Relaxed structures from a DFT study of a Si dangling bond (backed by one Ge, one O and one Si) near the interface of SiO2 on Si0.5Ge0.5(001) strained to Si

They can include metastable forms and reference structures, such as a clean host or a free molecule. Learned potentials proposed many of the starting structures, and made any amorphous part.

A reaction's end (Ge44H7O70Si89, net moment 1 μB), relaxed in HSE06:
210
Lattice="10.8886 0 0 0 10.8886 0 0.5626 0.159 30.5215" pbc="T T T"
H 0.842 3.967 0.023
O 2.859 8.153 0.124
O 8.343 2.662 0.258
Si 1.698 7.067 0.57
Si 3.946 9.284 0.637
Si 4.497 4.131 0.673
Si 1.42 1.163 0.806
Si 7.264 1.522 0.77
Si 9.38 3.801 0.823
Si 7.545 7.353 0.783
Si 9.197 9.12 0.784
Si 2.832 5.369 1.821
Si 8.306 5.494 2.045
Ge 0.176 8.209 1.994
Ge 5.635 8.198 1.952
Ge 0.106 2.631 2.137
Ge 5.761 2.772 2.114
Si 2.844 10.779 2.092
Si 8.275 10.81 2.124
Ge 4.187 6.743 3.315
Ge 4.225 1.37 3.392
Si 1.561 4.077 3.373
Ge 9.612 1.276 3.548
Si 7.03 4.161 3.529
Ge 9.732 6.782 3.454
Si 1.501 9.498 3.504
Si 6.881 9.538 3.489
Si 2.887 2.761 4.797
Si 2.902 8.144 4.792
Si 8.312 8.187 4.802
Si 8.338 2.765 4.884
Ge 0.2 5.374 4.855
Ge 5.549 5.443 4.853
Ge 0.141 10.817 4.928
Ge 5.544 10.881 4.891
Ge 1.554 1.376 6.233
Si 4.197 4.075 6.248
Ge 1.585 6.787 6.242
Ge 6.984 6.818 6.237
Si 4.167 9.5 6.245
Ge 6.977 1.382 6.262
Si 9.687 4.062 6.274
Si 9.614 9.484 6.276
Si 8.314 5.401 7.625
Ge 0.156 8.162 7.638
Si 2.845 10.846 7.636
Ge 0.172 2.734 7.682
Ge 5.592 2.765 7.661
Si 2.879 5.399 7.668
Ge 5.59 8.205 7.652
Si 8.298 10.854 7.658
Ge 4.185 1.353 9.021
Ge 9.656 6.764 9.035
Si 1.516 9.519 9.049
Ge 9.64 1.341 9.076
Si 1.556 4.068 9.075
Si 6.994 4.088 9.06
Ge 4.212 6.8 9.072
Si 6.958 9.543 9.068
Si 8.307 8.164 10.401
Si 2.895 2.735 10.458
Si 8.308 2.75 10.475
Ge 5.614 5.409 10.476
Ge 11.038 5.38 10.458
Si 2.856 8.203 10.454
Ge 11.031 10.833 10.48
Ge 5.557 10.888 10.454
Si 9.6 9.475 11.819
Ge 1.568 1.346 11.858
Ge 6.916 1.401 11.881
Si 4.228 4.066 11.869
Si 9.664 4.064 11.882
Ge 1.544 6.777 11.852
Ge 7.013 6.809 11.871
Si 4.168 9.568 11.856
Ge 10.96 8.115 13.214
Ge 5.585 8.24 13.194
Si 8.223 10.796 13.171
Ge 11.072 2.723 13.256
Si 2.917 5.407 13.252
Si 8.344 5.409 13.285
Si 2.869 10.879 13.325
Ge 5.56 2.79 13.377
Ge 9.609 1.243 14.494
Si 1.595 4.069 14.642
Ge 4.269 6.845 14.621
Si 1.463 9.441 14.559
Si 7.021 4.146 14.738
Si 6.912 9.535 14.663
Ge 4.17 1.388 14.825
Ge 9.637 6.776 14.758
Si 8.375 2.653 15.948
Si 10.933 10.715 15.857
Si 2.807 8.162 15.965
Ge 11.133 5.38 16.072
Ge 5.817 5.707 16.116
Si 8.249 8.227 16.073
Si 3.013 2.988 16.213
Ge 5.619 10.879 16.172
O 1.07 0.868 16.592
Si 10.077 3.607 17.221
Si 4.231 4.59 17.347
Si 9.429 9.742 17.347
Si 7.321 1.162 17.405
Si 1.834 6.568 17.38
Si 3.98 9.598 17.357
Si 0.794 2.004 17.712
O 2.287 2.651 17.697
Ge 6.933 7.18 17.775
O 3.07 5.625 17.895
O 8.415 10.924 17.893
H 3.063 10.553 18.035
O 5.02 3.961 18.623
H 9.639 4.009 18.568
O 6.819 2.01 18.704
O 1.109 7.194 18.693
O 9.996 8.941 18.662
Si 5.327 8.554 18.9
O 11.201 1.239 19.05
Si 6.328 3.397 19.373
O 7.547 4.473 19.415
Si 10.639 7.658 19.42
O 9.599 6.405 19.451
Si 8.018 6.022 19.639
O 5.926 9.841 19.744
O 4.735 7.532 20.046
Si 10.928 1.242 20.636
O 5.859 3.091 20.871
O 11.051 8.137 20.905
O 9.344 1.181 21.017
O 0.682 2.598 21.195
O 7.752 6.337 21.221
Si 5.649 10.394 21.245
O 0.713 10.773 21.223
O 4.667 0.78 21.323
O 3.275 2.959 21.52
Si 4.734 2.341 21.745
Si 4.564 7.661 21.654
O 7.057 10.869 21.85
O 1.611 4.949 21.922
Si 10.949 9.434 21.859
O 3.047 7.255 22.026
Si 8.609 0.24 22.123
Si 1.803 3.333 22.081
O 4.942 9.185 22.07
O 9.373 9.706 22.126
O 5.531 6.659 22.46
Si 7.037 6.125 22.662
Si 2.331 6.061 22.846
O 7.028 4.571 23.133
O 5.234 2.557 23.27
O 0.809 9.154 23.251
O 8.746 0.931 23.567
O 1.553 2.803 23.582
O 3.463 5.245 23.661
O 7.726 7.008 23.831
O 1.31 6.679 23.924
Si 6.239 3.524 24.094
H 2.031 3.182 24.323
Si 0.671 8.069 24.432
O 10.024 7.798 24.76
O 7.235 2.576 24.934
Si 8.101 1.215 25.009
O 5.387 4.393 25.161
Si 3.949 5.111 25.183
Si 8.584 7.257 25.177
O 7.182 10.83 25.454
O 1.403 8.62 25.739
O 2.832 4.151 25.866
O 4.049 6.566 25.859
O 9.329 1.463 26.027
O 8.717 5.838 25.959
O 7.947 8.388 26.155
O 5.437 8.828 26.232
H 2.85 10.613 26.331
Si 6.873 9.569 26.432
O 0.8 2.664 26.66
Si 4.537 7.667 26.938
Si 2.152 9.453 26.897
Si 10.179 2.266 27.131
Si 2.022 3.602 27.147
O 9.418 3.673 27.445
Si 8.963 5.235 27.438
O 3.242 8.421 27.552
O 5.267 4.158 27.946
O 1.462 4.876 27.949
O 6.898 10.181 27.94
O 3.054 2.72 28.031
O 1.056 9.976 27.967
O 10.109 6.162 28.147
O 5.382 6.841 28.058
O 5.328 1.439 28.227
O 7.585 5.36 28.258
O 10.354 1.23 28.375
Si 4.577 2.828 28.571
Si 6.021 5.451 28.595
Si 6.131 0.247 29
Si 11.39 5.642 28.991
Si 11.09 10.826 29.038
O 1.348 6.771 29.778
O 10.028 9.84 29.766
O 5.089 10.231 29.846
H 7.829 7.243 29.877
O 7.202 0.957 29.97
O 10.734 4.584 30.049
O 1.195 0.449 30.2
O 4.587 3.051 30.18
O 5.835 5.358 30.205
H 2.726 3.358 30.444
O 2.36 4.255 30.494

A reaction's end (Ge44H7O70Si89, net moment 1 μB), relaxed in HSE06:
210
Lattice="10.8886 0 0 0 10.8886 0 0.5626 0.159 30.5215" pbc="T T T"
O 0.216 0.049 0.011
O 2.873 8.192 0.116
O 8.389 2.664 0.278
Si 4.486 4.133 0.549
Si 1.706 7.113 0.536
H 1.712 4.337 0.591
Si 3.945 9.34 0.616
Si 1.191 1.149 0.715
Si 9.129 9.065 0.745
Si 7.312 1.522 0.774
Si 7.491 7.326 0.796
Si 9.425 3.812 0.853
Si 2.589 5.143 1.544
Ge 5.602 8.216 1.937
Ge 5.723 2.771 2.035
Si 8.281 5.48 2.043
Ge 0.136 8.201 1.957
Si 2.782 10.863 1.988
Si 8.28 10.785 2.119
Ge 0.089 2.639 2.185
Ge 4.191 1.381 3.342
Ge 4.196 6.781 3.343
Si 1.542 4.066 3.416
Ge 9.711 6.776 3.437
Si 1.471 9.539 3.425
Si 6.987 4.142 3.49
Si 6.867 9.536 3.49
Ge 9.593 1.261 3.555
Si 2.889 2.756 4.801
Ge 5.53 5.419 4.847
Si 2.847 8.179 4.758
Si 8.3 8.182 4.793
Si 8.296 2.75 4.861
Ge 0.175 5.387 4.858
Ge 0.129 10.807 4.919
Ge 5.511 10.892 4.858
Ge 1.538 1.371 6.223
Ge 1.555 6.811 6.23
Ge 6.97 6.818 6.227
Si 4.142 9.511 6.222
Ge 6.941 1.381 6.252
Si 4.178 4.075 6.257
Si 9.654 4.054 6.252
Si 9.597 9.483 6.271
Si 8.295 5.394 7.618
Ge 5.563 8.207 7.629
Ge 11.02 8.168 7.644
Si 2.827 10.848 7.633
Si 8.273 10.856 7.644
Ge 0.147 2.733 7.663
Ge 5.573 2.765 7.666
Si 2.853 5.415 7.654
Ge 4.165 1.354 9.022
Ge 9.634 6.761 9.033
Si 1.498 9.523 9.047
Ge 9.619 1.342 9.064
Si 1.531 4.074 9.057
Si 6.978 4.088 9.06
Ge 4.193 6.805 9.062
Si 6.935 9.541 9.053
Si 2.872 2.743 10.449
Si 8.284 8.164 10.394
Ge 5.54 10.886 10.449
Si 8.294 2.749 10.472
Ge 5.595 5.414 10.469
Ge 11.02 5.379 10.455
Si 2.841 8.207 10.45
Ge 11.011 10.838 10.475
Ge 1.53 6.777 11.846
Si 9.583 9.476 11.813
Ge 1.547 1.352 11.854
Ge 6.903 1.399 11.877
Si 4.21 4.068 11.863
Si 9.647 4.063 11.881
Ge 6.994 6.811 11.87
Si 4.153 9.569 11.855
Si 2.903 5.41 13.249
Ge 10.947 8.116 13.208
Ge 5.569 8.243 13.196
Si 8.21 10.796 13.171
Ge 11.054 2.725 13.259
Si 8.329 5.411 13.283
Si 2.852 10.883 13.321
Ge 5.547 2.791 13.37
Ge 9.593 1.244 14.501
Si 1.581 4.073 14.64
Ge 4.254 6.848 14.624
Si 1.449 9.442 14.558
Si 7.006 4.146 14.738
Si 6.901 9.534 14.666
Ge 4.158 1.39 14.821
Ge 9.629 6.776 14.754
Si 10.923 10.716 15.861
Si 8.359 2.655 15.956
Si 2.791 8.165 15.97
Ge 11.122 5.383 16.076
Ge 5.808 5.712 16.116
Si 8.248 8.228 16.072
Si 3.004 2.994 16.206
Ge 5.607 10.88 16.171
O 1.065 0.867 16.591
Si 10.07 3.604 17.223
Si 4.218 4.596 17.344
Si 7.306 1.161 17.413
Si 1.818 6.573 17.391
Si 3.975 9.592 17.361
Si 9.422 9.743 17.356
Si 0.792 2.002 17.713
O 2.282 2.654 17.691
Ge 6.943 7.171 17.775
O 3.058 5.629 17.897
O 8.404 10.925 17.894
H 3.063 10.544 18.05
O 5.01 3.958 18.613
H 9.643 4.013 18.572
O 6.798 2.001 18.715
O 1.095 7.196 18.708
O 9.985 8.944 18.672
Si 5.348 8.552 18.888
O 11.214 1.236 19.056
Si 6.315 3.398 19.371
O 7.545 4.463 19.391
Si 10.632 7.669 19.444
O 9.592 6.416 19.487
Si 8.015 6.007 19.657
O 5.953 9.846 19.718
O 4.782 7.53 20.045
Si 10.941 1.258 20.642
O 5.843 3.127 20.875
O 11.05 8.163 20.924
O 9.355 1.202 21.015
O 4.668 0.797 21.248
O 0.695 2.622 21.184
O 7.741 6.264 21.246
Si 5.662 10.418 21.209
O 0.72 10.795 21.248
O 3.271 2.971 21.556
Si 4.59 7.687 21.649
Si 4.731 2.339 21.735
O 7.062 10.901 21.824
O 1.607 4.989 21.917
Si 10.953 9.457 21.888
O 3.065 7.286 21.99
O 4.951 9.22 22.044
Si 8.61 0.27 22.122
Si 1.794 3.369 22.089
O 9.376 9.735 22.147
O 5.552 6.71 22.488
Si 7.026 6.097 22.695
Si 2.355 6.1 22.823
O 6.948 4.556 23.201
O 5.258 2.469 23.259
O 0.81 9.181 23.284
O 8.734 0.976 23.559
O 1.512 2.863 23.591
O 3.502 5.268 23.602
O 7.769 6.951 23.85
O 1.395 6.732 23.948
Si 6.189 3.462 24.135
H 1.869 3.339 24.345
Si 0.706 8.094 24.47
O 10.065 7.758 24.765
Si 8.134 1.216 25.029
O 7.215 2.549 24.988
Si 3.898 5.126 25.147
O 5.247 4.252 25.187
Si 8.637 7.196 25.189
O 7.269 10.796 25.479
O 2.627 4.357 25.81
O 4.136 6.572 25.808
O 1.389 8.666 25.801
O 9.396 1.463 26.009
O 8.791 5.774 25.967
O 7.992 8.322 26.166
O 5.489 8.84 26.226
Si 6.948 9.529 26.441
H 2.858 10.612 26.463
O 0.866 2.632 26.745
Si 4.612 7.652 26.912
Si 2.182 9.423 26.99
Si 2.13 3.561 27.134
Si 10.237 2.204 27.169
Si 9.114 5.187 27.442
O 9.449 3.595 27.492
O 3.301 8.363 27.549
O 3.416 2.703 27.585
O 5.631 4.136 27.87
O 10.399 6.013 28.008
O 5.502 6.821 27.997
O 6.997 10.101 27.963
O 1.144 9.9 28.148
O 5.552 1.427 28.181
O 1.761 4.649 28.261
O 7.806 5.475 28.346
O 10.37 1.113 28.371
Si 4.807 2.839 28.371
Si 6.214 5.48 28.572
Si 6.249 0.206 28.994
Si 0.664 5.537 29.046
Si 10.995 10.69 29.109
O 1.442 6.786 29.717
O 9.865 9.655 29.665
O 5.144 10.25 29.827
O 2.203 2.134 29.92
H 7.768 7.263 29.887
O 7.311 0.899 29.983
H 2.965 2.719 30.031
O 4.542 3.156 29.959
O 10.781 4.634 30.127
O 5.895 5.376 30.166
